Relaxed structures from a DFT study of As on Si's site at the C core of the basal 30° Shockley partial in SiC (P63mc)

They can include metastable forms and reference structures, such as a clean host or a free molecule. Learned potentials proposed many of the starting structures, and made any amorphous part.

The defect in the dipole's cell (AsC448Si447, charge +1), relaxed in r2SCAN:
896
Lattice="19.1785 -20.1684 -0.681 18.2296 20.1684 0.7312 0 0 12.3107" pbc="T T T"
Si 20.821 -2.2 0.134
C 15.395 -0.33 0.089
As 11.879 0.268 0.064
C 17.27 -17.957 0.192
Si 20.832 -17.332 0.195
C 20.887 -15.442 0.249
C 20.898 -5.353 0.243
Si 19.108 -4.73 0.23
C 19.053 -2.834 0.16
C 24.432 -2.8 0.186
Si 15.499 -2.224 0.195
Si 26.209 -2.137 0.197
C 15.552 -15.434 0.286
Si 19.112 -14.809 0.26
C 19.141 -12.913 0.291
C 24.502 -12.926 0.314
Si 15.585 -12.289 0.325
Si 20.925 -12.289 0.292
C 15.593 -10.404 0.325
C 20.933 -10.398 0.303
Si 17.37 -9.774 0.302
Si 22.714 -9.762 0.324
C 17.363 -7.88 0.285
C 22.707 -7.861 0.318
Si 15.584 -7.265 0.299
Si 20.92 -7.245 0.284
C 15.564 -5.377 0.272
Si 13.786 -4.768 0.312
Si 24.474 -4.696 0.279
C 13.744 -2.866 0.276
Si 10.244 -2.35 0.336
C 13.806 -12.903 0.364
C 10.257 -10.39 0.427
C 26.288 -10.403 0.384
Si 12.037 -9.777 0.376
C 12.033 -7.892 0.356
Si 10.252 -7.291 0.417
Si 26.285 -7.21 0.392
C 10.248 -5.414 0.42
C 26.281 -5.299 0.359
Si 28.07 -9.766 0.451
C 28.067 -7.856 0.477
Si 8.475 -4.791 0.495
Si 29.895 -4.698 0.544
C 8.483 -2.906 0.533
C 31.673 -5.35 0.597
C 29.94 -2.801 0.604
Si 8.639 0.257 0.597
C 3.219 -2.845 0.666
Si 4.994 -2.223 0.65
Si 31.753 -2.191 0.69
C 5.073 -0.328 0.748
C 31.88 -0.297 0.837
Si 3.321 0.312 0.777
Si 35.42 0.321 0.837
Si 30.142 0.345 0.91
C 3.424 2.202 0.873
Si 7.039 2.791 0.938
C 8.847 2.114 0.988
C 30.202 2.243 1.025
Si 33.739 2.845 0.961
C 7.09 4.685 0.996
Si 5.299 5.34 0.964
Si 7.11 7.863 1.041
Si 28.48 2.972 1.142
Si 10.696 5.304 1.125
Si 32.017 5.374 1.07
C 10.69 7.213 1.124
C 28.49 4.828 1.163
Si 26.71 5.42 1.241
C 26.708 7.298 1.232
Si 12.473 7.857 1.207
Si 28.488 7.903 1.172
C 12.465 9.754 1.216
Si 24.926 10.398 1.227
C 24.928 12.281 1.223
Si 12.472 12.924 1.248
C 24.998 2.253 1.316
C 12.499 4.692 1.261
C 23.182 4.753 1.323
Si 16.081 5.353 1.329
Si 21.405 5.373 1.343
C 16.052 7.247 1.284
C 21.384 7.265 1.31
Si 17.829 7.878 1.305
Si 23.154 7.897 1.284
C 17.818 9.765 1.293
C 23.149 9.777 1.266
Si 14.249 10.392 1.262
Si 19.597 10.399 1.292
C 14.253 12.291 1.282
C 19.603 12.292 1.299
Si 17.827 12.916 1.308
Si 23.157 12.907 1.269
C 17.852 14.805 1.339
C 23.173 14.791 1.3
Si 16.08 15.439 1.339
Si 21.407 15.43 1.337
Si 25.075 0.353 1.438
C 14.343 2.191 1.425
C 19.706 2.215 1.429
Si 12.54 2.813 1.379
Si 17.922 2.839 1.429
Si 23.224 2.865 1.372
C 17.866 4.726 1.359
C 16.132 17.334 1.4
Si 17.92 17.964 1.417
C 23.343 -0.297 1.527
Si 19.811 0.321 1.536
C 18.002 19.859 1.495
C 18.06 -0.322 1.576
Si 14.49 0.307 1.613
C 19.93 -17.959 1.72
Si 18.165 -17.329 1.739
C 16.395 -2.847 1.733
C 21.73 -2.822 1.696
Si 18.155 -2.212 1.687
Si 23.503 -2.181 1.69
C 12.694 -0.366 1.741
C 18.215 -15.439 1.793
Si 16.446 -14.806 1.824
Si 21.79 -14.814 1.797
C 21.819 -12.916 1.828
Si 18.252 -12.29 1.835
C 18.261 -10.402 1.84
Si 20.039 -9.768 1.839
C 14.695 -7.881 1.847
C 20.031 -7.872 1.825
Si 18.25 -7.255 1.817
C 18.227 -5.365 1.781
C 23.582 -5.334 1.82
Si 16.445 -4.743 1.794
Si 21.784 -4.718 1.776
C 27.207 -2.721 1.816
Si 12.835 -2.27 1.814
C 16.471 -12.913 1.855
Si 12.924 -12.276 1.914
Si 23.605 -12.292 1.851
C 12.928 -10.397 1.906
C 23.61 -10.396 1.869
Si 14.703 -9.774 1.867
Si 25.393 -9.759 1.914
C 25.388 -7.848 1.92
Si 12.914 -7.272 1.884
Si 23.598 -7.23 1.861
C 12.895 -5.38 1.868
Si 11.113 -4.769 1.944
Si 27.191 -4.654 1.904
C 11.068 -2.831 1.949
Si 9.364 -9.777 1.975
C 9.361 -7.899 1.962
Si 7.588 -7.279 2.022
Si 28.965 -7.223 2.034
C 7.597 -5.4 2.045
C 28.975 -5.318 2.051
Si 5.835 -4.752 2.105
Si 7.66 -2.261 2.119
Si 29.052 -2.159 2.144
Si 32.581 -4.721 2.16
C 5.875 -2.856 2.163
C 32.632 -2.825 2.228
Si 2.345 -2.209 2.216
C 7.826 -0.368 2.196
Si 34.431 -2.201 2.266
C 2.419 -0.314 2.293
Si 0.665 0.319 2.316
Si 6.017 0.288 2.278
Si 27.636 0.55 2.348
C 34.521 -0.306 2.365
Si 32.762 0.33 2.402
C 6.124 2.174 2.445
Si 4.339 2.821 2.43
C 29.274 -0.293 2.455
C 32.845 2.22 2.496
C 4.394 4.713 2.487
Si 9.777 2.733 2.622
Si 31.092 2.861 2.566
C 9.791 4.646 2.625
C 31.125 4.751 2.615
Si 7.998 5.313 2.56
C 8.008 7.222 2.585
C 27.62 2.369 2.705
Si 29.37 5.418 2.694
C 29.377 7.296 2.703
Si 9.791 7.853 2.654
C 9.787 9.755 2.68
Si 11.569 10.394 2.746
Si 25.852 2.918 2.825
C 25.827 4.792 2.798
Si 13.4 5.338 2.805
Si 24.055 5.397 2.845
C 13.376 7.233 2.761
C 24.043 7.282 2.821
Si 15.156 7.869 2.812
Si 20.494 7.885 2.846
Si 25.818 7.903 2.777
C 15.144 9.76 2.807
C 20.485 9.77 2.83
C 25.815 9.778 2.758
Si 16.926 10.396 2.829
Si 22.262 10.402 2.809
C 11.569 12.3 2.772
C 16.931 12.291 2.842
C 22.267 12.291 2.811
Si 15.152 12.916 2.831
Si 20.494 12.914 2.839
C 11.607 2.134 2.894
C 22.356 2.23 2.931
C 15.192 4.715 2.869
C 20.527 4.736 2.894
Si 18.748 5.362 2.891
C 18.721 7.255 2.851
C 15.178 14.808 2.862
C 20.516 14.801 2.87
Si 18.747 15.436 2.888
C 18.794 17.33 2.945
C 26.054 -0.247 2.991
Si 22.448 0.335 3.047
C 17.039 2.206 2.977
Si 15.247 2.83 2.957
Si 20.579 2.848 2.953
C 15.41 -0.336 3.139
C 20.7 -0.311 3.094
Si 17.16 0.311 3.093
C 19.051 -2.834 3.24
Si 20.818 -2.2 3.214
C 17.27 -17.956 3.269
Si 20.834 -17.333 3.271
C 20.888 -15.442 3.326
Si 19.112 -14.809 3.337
C 15.565 -5.377 3.347
C 20.897 -5.354 3.322
Si 19.107 -4.73 3.309
C 13.747 -2.87 3.337
C 24.449 -2.787 3.262
Si 15.499 -2.227 3.261
Si 26.237 -2.117 3.281
Si 11.782 0.264 3.326
C 15.553 -15.434 3.363
C 13.807 -12.903 3.442
C 19.141 -12.914 3.368
C 24.499 -12.923 3.391
Si 15.585 -12.289 3.401
Si 20.925 -12.289 3.369
C 15.593 -10.404 3.4
C 20.933 -10.398 3.38
Si 17.37 -9.774 3.379
Si 22.714 -9.763 3.401
C 12.033 -7.893 3.434
C 17.363 -7.88 3.361
C 22.706 -7.862 3.396
Si 15.585 -7.265 3.377
Si 20.919 -7.245 3.363
C 26.283 -5.299 3.435
Si 13.787 -4.767 3.387
Si 24.48 -4.689 3.356
C 10.256 -10.389 3.505
C 26.288 -10.403 3.462
Si 12.037 -9.777 3.452
Si 28.07 -9.766 3.528
Si 10.252 -7.291 3.486
Si 26.285 -7.21 3.469
C 10.247 -5.416 3.492
C 28.067 -7.855 3.554
Si 8.474 -4.793 3.584
Si 29.893 -4.699 3.626
C 8.474 -2.916 3.645
Si 10.226 -2.318 3.601
C 31.672 -5.35 3.675
C 3.219 -2.844 3.737
C 29.936 -2.803 3.694
Si 4.996 -2.222 3.72
Si 31.748 -2.186 3.775
C 5.082 -0.327 3.793
Si 3.325 0.312 3.834
Si 8.589 0.265 3.844
C 31.86 -0.293 3.933
Si 35.422 0.322 3.915
C 3.427 2.202 3.948
Si 30.102 0.353 4.006
Si 7.032 2.805 4.024
Si 33.739 2.846 4.038
Si 5.297 5.345 4.043
C 8.811 2.139 4.085
C 30.205 2.241 4.11
C 7.082 4.696 4.075
Si 32.018 5.374 4.147
Si 7.11 7.862 4.118
C 10.215 -0.505 4.165
Si 28.475 2.928 4.229
C 28.486 4.803 4.245
Si 10.699 5.301 4.198
C 10.691 7.212 4.2
C 12.503 4.688 4.33
Si 26.712 5.415 4.319
C 26.709 7.295 4.309
Si 12.473 7.856 4.284
Si 28.487 7.905 4.25
C 12.465 9.754 4.294
C 23.149 9.777 4.343
Si 14.249 10.392 4.34
Si 24.926 10.399 4.304
C 24.928 12.282 4.299
Si 12.472 12.924 4.326
Si 23.157 12.908 4.345
C 24.998 2.262 4.39
Si 12.542 2.801 4.431
Si 23.225 2.866 4.447
C 17.865 4.725 4.438
C 23.182 4.754 4.4
Si 16.079 5.351 4.408
Si 21.406 5.374 4.42
C 16.052 7.246 4.362
C 21.384 7.265 4.387
Si 17.829 7.877 4.383
Si 23.154 7.897 4.362
C 17.817 9.765 4.37
Si 19.596 10.399 4.37
C 14.253 12.291 4.36
C 19.603 12.292 4.377
Si 17.827 12.915 4.386
C 17.852 14.805 4.417
C 23.173 14.792 4.373
Si 16.08 15.438 4.416
Si 21.408 15.431 4.412
Si 25.114 0.37 4.498
C 14.359 2.191 4.496
C 19.704 2.215 4.508
Si 17.919 2.837 4.508
C 16.132 17.333 4.477
Si 17.921 17.964 4.495
C 23.363 -0.289 4.588
Si 19.801 0.32 4.616
C 18.003 19.859 4.574
C 18.044 -0.321 4.658
Si 14.542 0.299 4.668
C 19.933 -17.96 4.797
Si 18.166 -17.33 4.817
C 16.385 -2.844 4.813
C 21.735 -2.82 4.771
Si 18.148 -2.211 4.766
Si 23.508 -2.174 4.762
C 12.851 -0.369 4.754
C 18.216 -15.44 4.871
Si 16.446 -14.806 4.902
Si 21.787 -14.81 4.876
C 16.471 -12.912 4.933
C 21.817 -12.913 4.906
Si 18.252 -12.29 4.912
Si 23.605 -12.292 4.929
C 18.26 -10.402 4.918
C 23.61 -10.396 4.947
Si 14.708 -9.779 4.945
Si 20.039 -9.769 4.916
C 14.706 -7.894 4.925
C 20.03 -7.872 4.903
Si 18.248 -7.254 4.895
Si 23.599 -7.23 4.937
C 12.928 -5.42 4.945
C 18.223 -5.364 4.859
C 23.583 -5.335 4.894
Si 16.44 -4.741 4.872
Si 21.786 -4.717 4.852
C 27.198 -2.731 4.897
Si 12.874 -2.266 4.884
Si 12.924 -12.276 4.991
C 12.929 -10.396 4.984
Si 25.394 -9.758 4.991
C 9.364 -7.891 5.04
C 25.389 -7.847 4.998
Si 12.931 -7.291 4.961
Si 11.154 -4.841 5.018
Si 27.189 -4.657 4.982
C 11.168 -3.009 5.019
Si 9.365 -9.773 5.053
Si 7.587 -7.28 5.101
Si 28.965 -7.224 5.112
C 7.589 -5.405 5.124
C 28.973 -5.321 5.13
Si 5.826 -4.758 5.183
Si 32.582 -4.723 5.237
C 5.842 -2.87 5.242
Si 7.598 -2.252 5.199
Si 29.023 -2.147 5.223
C 32.637 -2.828 5.303
Si 2.352 -2.209 5.293
Si 34.433 -2.201 5.343
C 7.613 -0.357 5.296
C 2.437 -0.313 5.37
C 34.527 -0.306 5.44
Si 0.673 0.318 5.393
Si 5.925 0.304 5.369
C 29.162 -0.262 5.516
Si 32.774 0.331 5.471
C 6.1 2.188 5.525
Si 4.33 2.833 5.51
C 32.849 2.221 5.573
Si 31.096 2.864 5.64
C 4.388 4.721 5.565
Si 8 5.313 5.636
Si 9.797 2.744 5.687
C 9.797 4.653 5.702
C 31.127 4.752 5.691
C 8.008 7.222 5.662
Si 9.792 7.851 5.731
C 27.591 2.373 5.779
Si 29.372 5.42 5.764
C 13.374 7.229 5.84
C 29.377 7.297 5.778
C 9.787 9.755 5.757
C 25.816 9.78 5.836
Si 11.569 10.394 5.824
C 10.244 -0.517 5.903
Si 25.838 2.929 5.9
C 15.19 4.713 5.949
C 25.822 4.798 5.878
Si 13.395 5.329 5.881
Si 24.052 5.401 5.923
C 18.721 7.255 5.928
C 24.042 7.285 5.899
Si 15.154 7.867 5.889
Si 20.495 7.885 5.924
Si 25.818 7.904 5.854
C 15.143 9.759 5.885
C 20.486 9.771 5.907
Si 16.925 10.395 5.907
Si 22.262 10.402 5.887
C 11.569 12.3 5.85
C 16.931 12.291 5.92
C 22.268 12.292 5.888
Si 15.152 12.916 5.908
Si 20.495 12.915 5.916
C 15.179 14.807 5.94
C 20.517 14.802 5.947
C 25.948 -0.284 6.047
C 11.638 2.152 5.955
C 22.36 2.23 6.008
Si 15.24 2.826 6.032
Si 20.581 2.848 6.031
C 20.529 4.736 5.971
Si 18.748 5.362 5.968
Si 18.749 15.436 5.965
C 18.797 17.331 6.023
Si 22.46 0.336 6.115
Si 27.59 0.554 6.142
C 17.036 2.206 6.059
C 15.397 -0.331 6.245
C 20.708 -0.312 6.167
Si 11.867 0.265 6.204
Si 17.15 0.312 6.189
C 17.27 -17.957 6.347
C 19.053 -2.834 6.315
C 24.432 -2.8 6.341
Si 15.495 -2.222 6.35
Si 20.82 -2.2 6.29
Si 20.832 -17.332 6.35
C 15.552 -15.434 6.441
C 20.887 -15.442 6.404
Si 19.112 -14.809 6.415
C 19.141 -12.913 6.446
Si 20.925 -12.289 6.447
C 17.363 -7.88 6.44
Si 20.92 -7.245 6.439
C 15.563 -5.376 6.427
C 20.898 -5.353 6.398
Si 19.108 -4.73 6.385
Si 24.474 -4.696 6.434
C 13.744 -2.865 6.431
Si 26.209 -2.137 6.353
C 13.806 -12.903 6.52
C 24.501 -12.926 6.469
Si 15.585 -12.289 6.48
C 15.593 -10.404 6.481
C 20.933 -10.398 6.458
C 26.288 -10.403 6.54
Si 12.036 -9.777 6.531
Si 17.37 -9.774 6.458
Si 22.714 -9.762 6.479
C 12.033 -7.893 6.512
C 22.707 -7.861 6.473
Si 15.584 -7.264 6.454
Si 26.285 -7.21 6.548
C 26.281 -5.299 6.514
Si 13.784 -4.761 6.467
Si 10.247 -2.322 6.492
C 10.257 -10.391 6.582
Si 28.07 -9.767 6.606
C 28.067 -7.856 6.633
Si 10.252 -7.289 6.572
C 10.249 -5.414 6.576
Si 8.477 -4.788 6.65
Si 29.895 -4.698 6.699
C 8.486 -2.907 6.69
Si 8.664 0.248 6.747
C 31.673 -5.35 6.752
C 3.219 -2.845 6.821
C 29.94 -2.801 6.759
Si 4.995 -2.223 6.805
Si 31.753 -2.191 6.845
C 5.072 -0.328 6.904
Si 3.322 0.313 6.932
C 31.88 -0.297 6.992
Si 35.42 0.321 6.993
C 3.424 2.203 7.028
Si 30.142 0.345 7.066
C 8.847 2.115 7.144
Si 7.046 2.79 7.092
Si 33.739 2.845 7.117
Si 5.3 5.34 7.119
C 30.202 2.243 7.181
C 7.089 4.685 7.151
Si 32.017 5.374 7.225
Si 7.11 7.863 7.195
Si 28.48 2.972 7.298
C 28.49 4.828 7.319
Si 10.697 5.301 7.276
C 10.69 7.212 7.279
Si 28.488 7.903 7.328
C 12.497 4.683 7.414
Si 26.71 5.42 7.396
C 16.052 7.246 7.44
C 26.708 7.298 7.387
Si 12.472 7.856 7.361
Si 23.154 7.897 7.44
C 12.464 9.754 7.372
C 17.818 9.765 7.448
C 23.149 9.776 7.421
Si 14.249 10.391 7.417
Si 19.596 10.399 7.448
Si 24.926 10.398 7.383
C 14.253 12.291 7.437
C 24.928 12.28 7.378
Si 12.472 12.924 7.404
Si 23.157 12.907 7.425
C 24.998 2.253 7.471
Si 12.527 2.79 7.504
Si 23.224 2.865 7.528
C 17.866 4.726 7.515
C 23.182 4.753 7.478
Si 16.08 5.352 7.483
Si 21.406 5.373 7.499
C 21.384 7.265 7.465
Si 17.829 7.877 7.46
C 19.603 12.292 7.455
Si 17.827 12.915 7.464
C 17.852 14.805 7.494
C 23.173 14.791 7.455
Si 16.08 15.439 7.494
Si 21.408 15.43 7.492
Si 25.075 0.353 7.593
C 14.341 2.189 7.579
C 19.706 2.215 7.584
Si 17.922 2.838 7.583
C 16.132 17.334 7.555
Si 17.92 17.964 7.572
C 18.06 -0.323 7.731
C 23.343 -0.297 7.682
Si 19.81 0.321 7.691
C 18.002 19.859 7.651
Si 18.154 -2.212 7.842
Si 23.503 -2.181 7.845
C 12.665 -0.357 7.849
Si 14.457 0.3 7.755
C 19.931 -17.959 7.875
Si 18.165 -17.329 7.894
C 18.215 -15.439 7.949
C 18.227 -5.365 7.936
Si 16.445 -4.743 7.948
Si 21.784 -4.718 7.931
C 16.395 -2.847 7.888
C 21.73 -2.822 7.851
Si 16.446 -14.806 7.979
Si 21.79 -14.814 7.952
C 16.471 -12.913 8.01
C 21.819 -12.916 7.984
Si 18.252 -12.29 7.99
Si 23.605 -12.292 8.006
C 18.261 -10.402 7.995
C 23.61 -10.396 8.024
Si 14.703 -9.774 8.022
Si 20.039 -9.768 7.994
C 14.695 -7.881 8.002
C 20.031 -7.872 7.98
Si 12.914 -7.271 8.038
Si 18.25 -7.255 7.972
Si 23.598 -7.23 8.017
C 12.895 -5.381 8.022
C 23.582 -5.334 7.975
C 27.207 -2.721 7.972
Si 12.829 -2.242 7.959
Si 12.924 -12.276 8.069
C 12.928 -10.398 8.062
Si 9.364 -9.777 8.13
Si 25.393 -9.759 8.069
C 9.361 -7.899 8.117
C 25.388 -7.848 8.076
Si 11.114 -4.765 8.097
Si 27.191 -4.654 8.059
C 11.068 -2.834 8.104
Si 7.588 -7.279 8.177
Si 28.965 -7.223 8.189
C 7.597 -5.401 8.199
C 28.975 -5.318 8.207
Si 5.835 -4.752 8.259
Si 32.581 -4.721 8.315
C 5.875 -2.857 8.318
Si 7.66 -2.262 8.27
Si 29.052 -2.159 8.3
C 7.826 -0.368 8.35
C 32.632 -2.825 8.383
Si 2.345 -2.209 8.371
Si 34.431 -2.201 8.422
C 2.419 -0.314 8.449
Si 6.019 0.287 8.431
C 34.521 -0.306 8.521
Si 0.665 0.319 8.471
Si 27.636 0.55 8.503
C 29.274 -0.293 8.61
Si 32.762 0.33 8.557
C 6.124 2.174 8.599
Si 4.339 2.821 8.584
C 4.394 4.713 8.643
C 32.845 2.22 8.651
Si 31.092 2.861 8.722
Si 7.997 5.313 8.713
C 8.008 7.222 8.74
Si 9.774 2.734 8.77
C 9.791 4.646 8.78
C 31.125 4.751 8.77
Si 29.37 5.418 8.85
Si 9.791 7.852 8.807
C 9.787 9.755 8.835
C 27.62 2.369 8.861
C 13.375 7.231 8.916
C 29.377 7.296 8.859
Si 25.817 7.903 8.932
C 25.815 9.777 8.914
Si 11.569 10.394 8.901
C 11.569 12.3 8.928
C 11.605 2.135 9.049
Si 25.852 2.918 8.98
C 15.191 4.713 9.024
C 20.527 4.736 9.049
C 25.827 4.792 8.954
Si 13.398 5.334 8.952
Si 18.748 5.362 9.046
Si 24.055 5.397 9
C 18.721 7.255 9.006
C 24.043 7.282 8.976
Si 15.155 7.868 8.966
Si 20.494 7.885 9.002
C 15.144 9.759 8.962
C 20.485 9.77 8.985
Si 16.926 10.395 8.984
Si 22.261 10.402 8.965
C 16.931 12.291 8.998
C 22.267 12.29 8.966
Si 15.152 12.916 8.986
Si 20.494 12.914 8.994
C 15.178 14.808 9.017
C 20.516 14.801 9.025
Si 18.747 15.436 9.043
C 26.055 -0.247 9.146
C 17.038 2.205 9.132
C 22.356 2.23 9.086
Si 15.246 2.827 9.102
Si 20.579 2.848 9.109
C 18.794 17.33 9.101
C 20.7 -0.312 9.249
Si 17.157 0.31 9.244
Si 22.448 0.335 9.202
C 15.404 -0.337 9.287
C 17.27 -17.956 9.424
Si 20.833 -17.333 9.426
C 19.051 -2.834 9.396
C 24.449 -2.787 9.417
Si 15.498 -2.228 9.414
Si 20.818 -2.2 9.37
Si 26.237 -2.117 9.436
Si 11.78 0.258 9.422
C 15.553 -15.434 9.518
C 20.888 -15.442 9.482
Si 19.112 -14.809 9.492
C 19.141 -12.914 9.524
C 24.499 -12.923 9.547
Si 20.925 -12.29 9.524
C 20.933 -10.398 9.536
Si 17.37 -9.774 9.535
C 17.363 -7.88 9.516
Si 15.585 -7.265 9.531
Si 20.919 -7.245 9.518
C 15.565 -5.377 9.502
C 20.897 -5.354 9.477
Si 13.786 -4.768 9.537
Si 19.107 -4.73 9.464
Si 24.48 -4.689 9.511
C 13.746 -2.869 9.485
C 13.807 -12.903 9.597
Si 15.585 -12.289 9.556
C 15.593 -10.404 9.555
C 26.288 -10.403 9.617
Si 12.037 -9.777 9.607
Si 22.714 -9.763 9.557
C 12.033 -7.893 9.589
C 22.706 -7.862 9.551
Si 10.252 -7.292 9.64
Si 26.285 -7.21 9.624
C 10.247 -5.418 9.646
C 26.283 -5.299 9.59
C 10.256 -10.389 9.66
Si 28.07 -9.766 9.683
C 28.067 -7.855 9.709
Si 8.473 -4.795 9.738
Si 10.226 -2.327 9.744
C 31.672 -5.35 9.83
Si 29.893 -4.699 9.781
C 8.473 -2.918 9.8
C 29.936 -2.803 9.849
C 3.219 -2.844 9.892
Si 4.995 -2.223 9.874
Si 31.748 -2.187 9.93
C 5.082 -0.327 9.947
Si 3.325 0.312 9.989
Si 8.584 0.264 9.99
C 31.86 -0.293 10.088
Si 35.422 0.322 10.071
C 3.427 2.202 10.103
Si 30.102 0.353 10.161
C 8.809 2.139 10.237
Si 7.027 2.806 10.176
Si 33.739 2.846 10.194
C 7.081 4.695 10.23
Si 5.296 5.345 10.198
C 10.214 -0.509 10.314
C 30.205 2.241 10.265
Si 10.698 5.302 10.349
Si 32.018 5.374 10.302
Si 7.109 7.863 10.273
Si 28.475 2.928 10.384
C 28.486 4.803 10.4
C 10.691 7.212 10.356
Si 12.473 7.856 10.438
Si 28.487 7.905 10.406
C 12.465 9.753 10.449
C 24.998 2.262 10.545
C 12.503 4.689 10.486
Si 26.712 5.415 10.474
C 16.052 7.245 10.517
C 21.384 7.265 10.543
C 26.709 7.295 10.465
Si 17.829 7.877 10.538
Si 23.154 7.897 10.517
C 17.817 9.765 10.526
C 23.149 9.777 10.498
Si 14.249 10.391 10.495
Si 19.596 10.399 10.526
Si 24.926 10.399 10.46
C 14.253 12.291 10.515
C 19.603 12.292 10.533
C 24.928 12.282 10.454
Si 12.472 12.924 10.481
Si 17.827 12.915 10.542
Si 23.157 12.907 10.5
C 23.173 14.792 10.528
Si 12.551 2.809 10.558
Si 23.225 2.866 10.602
C 17.864 4.725 10.593
C 23.182 4.754 10.555
Si 16.079 5.351 10.561
Si 21.406 5.374 10.575
C 17.852 14.805 10.573
Si 16.08 15.438 10.572
Si 21.407 15.43 10.567
C 16.132 17.333 10.633
C 23.363 -0.289 10.743
Si 25.114 0.37 10.653
C 14.358 2.19 10.652
C 19.704 2.215 10.663
Si 17.919 2.837 10.661
Si 17.921 17.964 10.65
C 18.003 19.859 10.73
C 18.042 -0.321 10.812
Si 14.562 0.304 10.815
Si 19.801 0.32 10.771
C 21.735 -2.82 10.926
Si 18.148 -2.211 10.921
Si 23.508 -2.174 10.918
C 12.859 -0.382 10.877
C 19.933 -17.96 10.953
Si 18.166 -17.33 10.972
C 18.216 -15.44 11.026
Si 21.787 -14.81 11.031
Si 18.248 -7.255 11.05
C 18.223 -5.364 11.014
C 23.583 -5.335 11.049
Si 16.44 -4.741 11.027
Si 21.786 -4.717 11.008
C 16.384 -2.843 10.967
Si 12.879 -2.298 11.031
Si 16.446 -14.806 11.057
C 16.471 -12.912 11.088
C 21.817 -12.914 11.062
Si 12.924 -12.276 11.146
Si 18.252 -12.29 11.068
Si 23.605 -12.292 11.084
C 12.929 -10.396 11.139
C 18.26 -10.402 11.073
C 23.61 -10.396 11.103
Si 14.708 -9.78 11.1
Si 20.039 -9.769 11.072
Si 25.394 -9.758 11.147
C 14.706 -7.894 11.08
C 20.03 -7.872 11.058
Si 12.931 -7.292 11.116
Si 23.599 -7.23 11.093
C 12.928 -5.42 11.099
Si 27.189 -4.657 11.137
C 27.198 -2.731 11.053
Si 9.365 -9.773 11.208
C 9.364 -7.891 11.195
C 25.389 -7.847 11.153
Si 11.153 -4.848 11.171
C 11.166 -3.012 11.172
Si 7.586 -7.281 11.256
Si 28.965 -7.224 11.267
C 7.588 -5.406 11.279
C 28.973 -5.321 11.285
Si 5.824 -4.759 11.338
Si 32.582 -4.723 11.392
C 5.841 -2.871 11.398
Si 7.595 -2.257 11.35
Si 2.352 -2.209 11.448
Si 29.023 -2.147 11.378
C 7.615 -0.36 11.45
C 32.637 -2.828 11.459
Si 34.433 -2.201 11.498
C 2.437 -0.313 11.525
Si 0.673 0.318 11.548
Si 5.923 0.302 11.523
C 34.527 -0.306 11.596
Si 32.773 0.331 11.626
C 29.162 -0.262 11.671
C 6.1 2.187 11.68
C 32.849 2.221 11.728
Si 4.328 2.833 11.665
C 4.388 4.721 11.721
Si 9.768 2.755 11.834
Si 31.096 2.863 11.796
C 31.127 4.752 11.847
Si 7.996 5.315 11.791
C 8.008 7.222 11.818
C 27.591 2.373 11.934
C 9.798 4.655 11.857
Si 29.372 5.42 11.919
C 29.377 7.297 11.933
Si 9.792 7.852 11.886
C 9.787 9.755 11.912
C 10.217 -0.528 12.02
C 25.822 4.798 12.033
Si 13.398 5.332 12.036
C 13.374 7.23 11.995
Si 15.155 7.868 12.044
Si 25.818 7.904 12.009
C 15.143 9.759 12.04
C 25.816 9.78 11.991
Si 11.569 10.394 11.979
Si 22.262 10.402 12.042
C 11.569 12.3 12.005
C 22.268 12.292 12.043
C 11.641 2.199 12.117
Si 25.838 2.929 12.055
C 15.19 4.714 12.105
C 20.528 4.736 12.127
Si 18.748 5.362 12.123
Si 24.052 5.401 12.078
C 18.721 7.255 12.083
C 24.042 7.285 12.054
Si 20.495 7.885 12.079
C 20.486 9.771 12.063
Si 16.926 10.395 12.062
C 16.931 12.291 12.075
Si 15.152 12.916 12.064
Si 20.494 12.915 12.072
C 15.179 14.807 12.095
C 20.517 14.802 12.103
Si 18.748 15.436 12.121
C 25.948 -0.285 12.202
C 17.035 2.206 12.214
C 22.36 2.23 12.163
Si 15.242 2.829 12.188
Si 20.581 2.848 12.186
C 18.797 17.331 12.179
C 20.708 -0.312 12.322
Si 17.155 0.312 12.343
Si 22.46 0.336 12.27
Si 27.59 0.554 12.297
